Relaxed structures from a DFT study of the aqueous cleavage of the Ge-Si bond of Ge(SiH3)(OH)2-SiH3 (a cluster model of SiGe) by HF with H3O⁺; 3 further explicit waters, its parts already together

They can include metastable forms and fragments. Learned potentials proposed many of the starting structures.

The reactants' complex (1 F, 1 Ge, 18 H, 6 O and 2 Si atoms, charge +1, singlet), relaxed in B3LYP-D4 in a continuum of water:
28
pbc="F F F"
O 0.844 0.404 -0.677
Ge -0.605 -0.474 -1.36
O -1.54 -1.026 0.144
Si 0.182 -2.417 -2.551
Si -1.983 1.265 -2.278
F -1.118 2.736 1.81
O 0.675 2.809 0.281
O -1.17 0.233 2.336
O 1.203 -0.344 3.034
O 2.426 -1.311 0.776
H 1.467 -0.19 -0.192
H -1.432 -1.968 0.355
H 1.042 -1.947 -3.664
H 0.966 -3.253 -1.608
H -0.978 -3.176 -3.076
H -1.203 2.021 -3.286
H -3.17 0.64 -2.909
H -2.398 2.156 -1.167
H -0.297 2.802 1.084
H 0.764 1.877 -0.107
H 0.49 3.403 -0.464
H 1.681 -0.752 2.271
H -1.188 1.223 2.152
H -1.338 -0.257 1.446
H 1.246 -0.994 3.753
H -0.207 -0.011 2.638
H 2.25 -2.236 0.537
H 3.391 -1.213 0.72

The products' complex (1 F, 1 Ge, 18 H, 6 O and 2 Si atoms, charge +1, singlet), relaxed in B3LYP-D4 in a continuum of water:
28
pbc="F F F"
O -0.897 -1.816 0.534
Ge -1.001 -0.489 1.743
O -1.269 0.971 0.745
Si 0.671 -0.411 3.468
Si 2.151 -1.188 -0.791
F -2.647 -0.7 2.402
O 0.903 2.472 0.155
O -1.797 -1.71 -2.025
O 0.204 2.019 -2.503
O -1.932 0.821 -1.752
H -0.581 -2.656 0.904
H -0.454 1.531 0.63
H -0.042 -0.211 4.749
H 1.383 -1.706 3.419
H 1.554 0.727 3.136
H 1.921 -0.359 0.418
H 2.043 -2.624 -0.44
H 1.159 -0.838 -1.832
H -2.666 -2.135 -2.099
H 0.896 3.397 0.447
H 1.735 2.103 0.494
H 0.581 2.213 -1.612
H 3.518 -0.909 -1.302
H -1.908 -0.189 -1.965
H -1.497 -1.875 -1.096
H 0.843 1.426 -2.929
H -1.09 1.262 -2.149
H -1.78 0.873 -0.747

An intermediate (1 F, 1 Ge, 18 H, 6 O and 2 Si atoms, charge +1, singlet), relaxed in B3LYP-D4 in a continuum of water:
28
pbc="F F F"
O -0.167 -1.2 -1.243
Ge 1.392 -0.227 -1.459
O 0.676 0.691 0.695
Si 3.182 -1.059 -0.091
Si 1 2.003 -2.265
F 1.791 -1.061 -3.073
O -2.362 -0.22 -0.45
O -2.679 -1.585 1.676
O -0.044 -1.377 2.402
O -1.698 2.189 0.374
H -0.296 -1.789 -2.005
H -0.106 1.281 0.643
H 2.604 -1.875 1.004
H 3.93 0.091 0.471
H 4.086 -1.892 -0.921
H -0.464 2.218 -2.369
H 1.63 2.143 -3.601
H 1.588 2.983 -1.32
H -3.245 -1.168 2.344
H -1.464 -0.598 -0.811
H -2.182 0.731 -0.171
H -2.559 -0.752 0.415
H 0.412 -0.025 1.318
H -1.762 -1.558 2.047
H 0.161 -1.213 3.337
H 0.49 -2.152 2.161
H -2.162 2.511 1.165
H -1.753 2.911 -0.274

An intermediate (1 F, 1 Ge, 18 H, 6 O and 2 Si atoms, charge +1, singlet), relaxed in B3LYP-D4 in a continuum of water:
28
pbc="F F F"
O 1.074 -0.965 0.133
Ge 0.837 0.07 -1.447
O -1.286 -1.212 -1.465
Si 1.165 -1.296 -3.392
Si -0.491 2.019 -0.972
F 2.506 0.823 -1.244
O 0.492 1.121 3.134
O -3.117 -0.411 0.431
O -0.79 -0.965 1.827
O 2.69 -0.008 1.887
H 0.239 -1.016 0.768
H -1.99 -0.917 -0.839
H 0.197 -0.854 -4.422
H 2.556 -1.113 -3.871
H 0.921 -2.708 -3.012
H -0.393 2.267 0.487
H 0.107 3.144 -1.729
H -1.898 1.803 -1.376
H -3.488 0.485 0.373
H 1.811 -0.592 0.744
H 0.457 1.238 4.096
H 0.241 1.982 2.762
H -1.142 -2.147 -1.246
H -3.876 -0.993 0.598
H -1.652 -0.698 1.434
H -0.482 -0.207 2.374
H 3.302 0.668 1.557
H 2.01 0.482 2.408

An intermediate (1 F, 1 Ge, 18 H, 6 O and 2 Si atoms, charge +1, singlet), relaxed in B3LYP-D4 in a continuum of water:
28
pbc="F F F"
O 0.247 -1.092 -1.346
Ge -0.238 0.589 -1.822
O -1.212 1.246 -0.449
Si 1.581 1.897 -2.662
Si 1.391 2.397 1.173
F -1.539 0.275 -2.996
O 1.499 -1.152 0.867
O -2.286 -0.606 0.933
O -0.401 -1.321 2.647
O -2.079 -2.508 -0.838
H -0.539 -1.682 -1.223
H -0.537 1.74 0.136
H 1.167 3.311 -2.553
H 2.743 1.572 -1.809
H 1.797 1.487 -4.069
H 2.433 3.429 0.775
H 2.385 1.231 1.343
H 1.294 2.74 2.651
H -2.739 -2.515 -1.551
H 1.869 -0.238 0.996
H 1.007 -1.153 -0.052
H -0.538 -2.197 3.048
H -1.874 0.187 0.404
H -1.619 -0.859 1.644
H -0.26 -0.71 3.391
H 0.791 -1.266 1.588
H -2.301 -1.381 0.279
H -2.04 -3.42 -0.505
